Relaxed point defects in Rb2Pd3S4 (Fmmm)

Each is one defect in a periodic cell, named by the atoms that it adds and removes. Nearby atoms may have rearranged, and its site needn't be the most stable one. Unless it was free, the lattice is the bulk crystal's, which may come from another functional.

One S vacancy (Pd24Rb16S31), relaxed in r2SCAN:
71
Lattice="6.2694 10.602 0 0 -21.2041 0 -12.5387 -10.602 -13.541" pbc="T T T"
Pd -10.985 -23.951 -13.488
Pd -7.848 -23.885 -13.506
Pd -9.378 -21.214 -13.503
Pd -10.93 -18.578 -13.502
Pd -10.96 -13.282 -13.506
Pd -7.823 -13.348 -13.488
Pd -9.43 -10.612 -13.503
Pd -7.878 -7.976 -13.502
Pd -6.269 -5.342 -13.504
S -9.418 -23.015 -11.967
S -9.24 -19.37 -12.013
S -6.269 -14.369 -11.987
S -9.39 -12.413 -11.967
S -9.568 -8.768 -12.013
S -6.269 -7.129 -11.968
S -6.269 -3.546 -11.981
Rb -9.395 -26.541 -11.395
Rb -6.269 -21.189 -11.42
Rb -9.413 -15.939 -11.395
Rb -6.269 -10.657 -11.401
Rb -6.269 -15.838 -8.875
Rb -3.132 -10.565 -8.946
Rb -6.269 -5.283 -8.921
Rb -3.137 0.038 -8.946
S -6.269 -22.957 -8.313
S -6.269 -19.373 -8.323
S -3.128 -17.656 -8.302
S -3.131 -14.102 -8.302
S -6.269 -12.371 -8.304
S -6.269 -8.808 -8.303
S -3.141 -7.054 -8.302
S -3.138 -3.499 -8.302
Pd -4.703 -23.823 -6.772
Pd -6.269 -21.167 -6.786
Pd -4.701 -18.523 -6.773
Pd -1.565 -18.537 -6.766
Pd -3.128 -15.879 -6.762
Pd -4.699 -13.234 -6.766
Pd -1.566 -13.221 -6.772
Pd -4.704 -7.935 -6.766
Pd -1.568 -7.921 -6.773
Pd -3.141 -5.277 -6.762
Pd -1.57 -2.632 -6.766
Pd 0 0.014 -6.767
S -3.134 -17.667 -5.229
S -3.128 -14.094 -5.227
S 0 -12.337 -5.243
S 0 -8.793 -5.24
S -3.136 -7.065 -5.229
S -3.141 -3.492 -5.227
S 0 -1.768 -5.229
S 0 1.792 -5.231
Rb -3.143 -21.183 -4.618
Rb 0 -15.857 -4.64
Rb -3.127 -10.581 -4.618
Rb 0 -5.288 -4.603
Rb 0 -10.636 -2.123
Rb 3.104 -5.317 -2.145
Rb 0 -0.096 -2.148
Rb 3.165 5.285 -2.145
S 0 -17.72 -1.657
S 0 -14.152 -1.511
S 3.093 -12.414 -1.473
S 3.094 -8.882 -1.537
S 0 -7.144 -1.475
S 0 -3.553 -1.5
S 3.176 -1.812 -1.473
S 3.175 1.72 -1.537
Pd 1.479 -18.556 -0.172
Pd 4.79 -7.954 -0.172
Pd 0 -16.062 -0.127
